Relaxed structures: Cmcm ScSi(001) on Pnma IrGe(001)

4 cells of ScSi(001) on 4 of IrGe(001), with [1-10] along [100]; the film is strained by +4.9% and −4.5% in the plane and +0.6% along its normal. The learned potential PET-MAD placed the film on the substrate, for up to three pairs of terminations. DFT then relaxed up to 6 Å on each side of the interface, with the rest of the substrate held and the rest of the film rigid, and the same atoms of each slab alone.

The interface (32 Ge, 32 Ir, 28 Sc and 28 Si atoms), relaxed in r2SCAN+rVV10:
120
Lattice="0 5.5598 0 -14.2032 0 0 0 0 38.4" pbc="T T F"
Ge -13.314 1.665 7.206
Ge -9.763 1.665 7.206
Ge -6.212 1.665 7.206
Ge -2.662 1.665 7.206
Ir -11.542 0.021 7.911
Ir -7.991 0.021 7.911
Ir -4.441 0.021 7.911
Ir -0.89 0.021 7.911
Ir -11.54 2.823 8.348
Ir -7.989 2.823 8.348
Ir -4.438 2.823 8.348
Ir -0.887 2.823 8.348
Ge -13.316 4.479 9.172
Ge -9.765 4.479 9.172
Ge -6.214 4.479 9.172
Ge -2.663 4.479 9.172
Ge -11.54 1.095 10.145
Ge -7.99 1.095 10.145
Ge -4.439 1.095 10.145
Ge -0.888 1.095 10.145
Ir -13.317 2.783 10.957
Ir -9.766 2.783 10.957
Ir -6.216 2.783 10.957
Ir -2.665 2.783 10.957
Ir -13.316 0.006 11.474
Ir -9.765 0.006 11.474
Ir -6.215 0.006 11.474
Ir -2.664 0.006 11.474
Ge -11.54 3.842 12.307
Ge -7.989 3.842 12.307
Ge -4.439 3.842 12.307
Ge -0.888 3.842 12.307
Ge -13.316 1.717 13.279
Ge -9.765 1.717 13.279
Ge -6.214 1.717 13.279
Ge -2.663 1.717 13.279
Ir -8.004 0.043 14.127
Ir -0.94 5.543 14.127
Ir -4.362 5.541 14.17
Ir -11.495 5.554 14.163
Ir -0.882 2.736 14.615
Ir -11.592 2.763 14.627
Ir -7.892 2.83 14.633
Ir -4.507 2.787 14.567
Ge -9.742 4.347 15.297
Ge -2.651 4.242 15.379
Ge -13.333 4.483 15.388
Ge -6.182 4.55 15.483
Ge -0.93 0.949 16.441
Ge -7.948 1.096 16.393
Ge -11.447 1.154 16.45
Ge -4.529 1.62 16.641
Ir -13.647 2.743 17.141
Ir -9.568 2.81 17.158
Ir -6.539 2.895 17.53
Ir -2.979 5.491 17.463
Ir -2.446 2.68 17.612
Ir -6.089 0.097 17.788
Ir -13.088 5.55 17.806
Ge -11.646 3.459 18.16
Ge -8.389 4.653 18.181
Ge -0.901 4.445 18.442
Ge -4.45 3.783 18.605
Ir -10.658 0.771 18.987
Si -6.44 1.696 19.613
Sc -13.475 1.999 19.812
Sc -3.095 0.428 19.988
Si -2.119 3.071 20.014
Si -12.326 4.941 20.043
Sc -9.844 3.225 20.13
Si -8.774 0.551 20.234
Sc -6.495 4.449 20.254
Sc -0.404 4.615 21.704
Si -1.31 1.716 21.799
Sc -4 3.202 21.876
Si -12.016 3.31 21.874
Si -4.941 0.384 21.978
Sc -10.957 0.577 21.99
Sc -7.439 1.869 22.088
Si -8.462 4.595 22.065
Sc -2.865 0.458 23.744
Sc -13.551 1.899 23.719
Si -1.906 3.305 23.707
Si -5.424 1.897 23.812
Sc -10.023 3.273 23.8
Sc -6.412 4.626 23.827
Si -12.587 4.712 23.76
Si -8.998 0.536 23.859
Sc -11.016 0.44 25.65
Si -4.887 0.39 25.65
Sc -7.465 1.83 25.65
Si -1.336 1.78 25.65
Si -11.988 3.17 25.65
Sc -3.915 3.22 25.65
Si -8.438 4.559 25.65
Sc -0.364 4.61 25.65
Sc -2.857 0.411 27.488
Si -8.989 0.479 27.491
Sc -13.509 1.801 27.488
Si -5.438 1.869 27.491
Sc -9.958 3.191 27.488
Si -1.887 3.259 27.491
Si -12.54 4.649 27.491
Sc -6.408 4.581 27.488
Si -4.881 0.371 29.337
Si -1.33 1.761 29.337
Si -11.983 3.151 29.337
Si -8.432 4.541 29.337
Sc -11 0.409 29.392
Sc -7.449 1.799 29.392
Sc -3.899 3.189 29.392
Sc -0.348 4.579 29.392
Sc -2.879 0.48 31.149
Sc -13.531 1.87 31.149
Sc -9.98 3.26 31.149
Sc -6.429 4.65 31.149
Si -8.921 0.288 31.262
Si -5.37 1.678 31.262
Si -1.819 3.068 31.262
Si -12.471 4.458 31.262

The strained slab of Cmcm ScSi(001) alone (28 Sc and 28 Si atoms), relaxed in r2SCAN+rVV10:
56
Lattice="0 5.5598 0 -14.2032 0 0 0 0 25.6" pbc="T T F"
Si -9.002 0.375 7.141
Si -5.452 1.765 7.141
Si -1.901 3.155 7.141
Si -12.553 4.545 7.141
Sc -2.957 0.568 7.26
Sc -13.609 1.958 7.26
Sc -10.058 3.348 7.26
Sc -6.507 4.737 7.26
Sc -11.068 0.469 9.028
Sc -7.517 1.859 9.028
Sc -3.966 3.249 9.028
Sc -0.415 4.639 9.028
Si -4.961 0.469 9.071
Si -1.411 1.859 9.071
Si -12.063 3.249 9.071
Si -8.512 4.639 9.071
Sc -2.942 0.517 10.934
Si -9.077 0.601 10.937
Sc -13.595 1.907 10.934
Si -5.526 1.991 10.937
Sc -10.044 3.297 10.934
Si -1.976 3.381 10.937
Sc -6.493 4.686 10.934
Si -12.628 4.771 10.937
Sc -11.084 0.511 12.8
Si -4.954 0.461 12.8
Sc -7.533 1.901 12.8
Si -1.404 1.851 12.8
Si -12.056 3.241 12.8
Sc -3.982 3.291 12.8
Si -8.505 4.63 12.8
Sc -0.431 4.681 12.8
Sc -2.924 0.482 14.638
Si -9.057 0.55 14.64
Sc -13.577 1.872 14.638
Si -5.506 1.94 14.64
Sc -10.026 3.262 14.638
Si -1.955 3.33 14.64
Si -12.607 4.72 14.64
Sc -6.475 4.652 14.638
Si -4.949 0.442 16.487
Sc -11.068 0.48 16.541
Si -1.398 1.832 16.487
Sc -7.517 1.87 16.541
Si -12.05 3.222 16.487
Sc -3.966 3.26 16.541
Si -8.499 4.612 16.487
Sc -0.415 4.65 16.541
Sc -2.946 0.551 18.299
Sc -13.599 1.941 18.299
Sc -10.048 3.331 18.299
Sc -6.497 4.721 18.299
Si -8.988 0.359 18.412
Si -5.437 1.749 18.412
Si -1.887 3.139 18.412
Si -12.539 4.529 18.412
